Relaxed crystal structures

AgNO3 (P212121), relaxed in HSE06+D3:
{"group": "P2_12_12_1", "cell": {"a": 4.486, "b": 6.448, "c": 9.029}, "sites": [["Ag", "4a", 0.2061, 0.0033, -0.0162], ["N", "4a", 0.2518, 0.3784, 0.2431], ["O", "4a", 0.4714, 0.4774, 0.2842], ["O", "4a", 0.2034, 0.3615, 0.1066], ["O", "4a", 0.0803, 0.2946, 0.3324]]}

B2O3 (P212121), relaxed in HSE06+D3:
{"group": "P2_12_12_1", "cell": {"a": 4.337, "b": 4.307, "c": 12.266}, "sites": [["B", "4a", -0.0892, 0.3446, 0.0381], ["B", "4a", 0.9374, 0.6627, 0.2035], ["O", "4a", 0.2233, 0.3109, 0.0314], ["O", "4a", 0.9339, -0.0222, 0.2183], ["O", "4a", 0.8012, 0.5548, 0.1116]]}

B2O3 (P212121), relaxed in HSE06+D3:
{"group": "P2_12_12_1", "cell": {"a": 4.287, "b": 7.11, "c": 6.71}, "sites": [["B", "4a", 0.3468, 0.3337, 0.0352], ["B", "4a", 0.1343, 0.6662, 0.035], ["O", "4a", 0.6579, 0.297, 0.0521], ["O", "4a", 0.8237, 0.7039, 0.0533], ["O", "4a", 0.2401, 0.4999, 0.1081]]}

BAsO3 (P212121), relaxed in HSE06+D3:
{"group": "P2_12_12_1", "cell": {"a": 4.321, "b": 4.748, "c": 12.454}, "sites": [["B", "4a", 0.0909, 0.3543, 0.0305], ["As", "4a", 0.2036, 0.7294, 0.194], ["O", "4a", 0.4005, 0.2935, 0.0365], ["O", "4a", -0.045, 1.0281, 0.1987], ["O", "4a", -0.021, 0.5733, 0.0894]]}

CuNO3 (Pnma), relaxed in HSE06+D3:
{"group": "Pnma", "cell": {"a": 7.545, "b": 7.054, "c": 4.623}, "sites": [["Cu", "4a", 0, 0, 0], ["N", "4c", 0.1325, 0.25, 0.4102], ["O", "4c", 0.0473, 0.25, 0.1639], ["O", "8d", 0.1696, 0.0973, 0.5165]]}

AgNO3 (P212121), relaxed in HSE06+D3:
{"group": "P2_12_12_1", "cell": {"a": 5.293, "b": 8.593, "c": 5.888}, "sites": [["Ag", "4a", 0.1605, 0.1795, 0.7509], ["N", "4a", 0.3437, 0.5323, 0.8605], ["O", "4a", 0.3161, 0.6751, 0.8433], ["O", "4a", 0.1535, 0.4469, 0.8597], ["O", "4a", 0.5583, 0.4754, 0.877]]}

B2O3 (P212121), relaxed in HSE06+D3:
{"group": "P2_12_12_1", "cell": {"a": 7.409, "b": 4.659, "c": 7.243}, "sites": [["B", "4a", 0.945, 0.12, 0.0963], ["B", "4a", 0.1878, 0.4855, 0.0986], ["O", "4a", 0.8517, -0.0482, 0.973], ["O", "4a", 0.0966, 0.2524, 0.0332], ["O", "4a", 0.8859, 0.1631, 0.2717]]}

YBO3 (P212121), relaxed in HSE06+D3:
{"group": "P2_12_12_1", "cell": {"a": 4.301, "b": 6.422, "c": 8.31}, "sites": [["Y", "4a", 0.2028, 0.0092, 0.9869], ["B", "4a", 0.2783, 0.3667, 0.2523], ["O", "4a", 0.5477, 0.4739, 0.2737], ["O", "4a", 0.1805, 0.3419, 0.0939], ["O", "4a", 0.1143, 0.2927, 0.3807]]}

AgNO3 (Pbca), relaxed in HSE06+D3:
{"group": "Pbca", "cell": {"a": 7.008, "b": 7.257, "c": 10.215}, "sites": [["Ag", "8c", 0.1191, 0.0269, 0.1227], ["N", "8c", 0.1265, 0.1336, 0.4048], ["O", "8c", 0.0086, 0.2088, 0.3322], ["O", "8c", 0.1317, 0.1694, 0.5242], ["O", "8c", 0.2391, 0.0189, 0.3587]]}

AgNO3 (R3c), relaxed in HSE06+D3:
{"group": "R3c", "cell": {"a": 5.199, "c": 16.656}, "sites": [["Ag", "6a", 0, 0, 0], ["N", "6a", 0, 0, 0.2257], ["O", "18b", 0.2617, 0.0553, 0.2251]]}
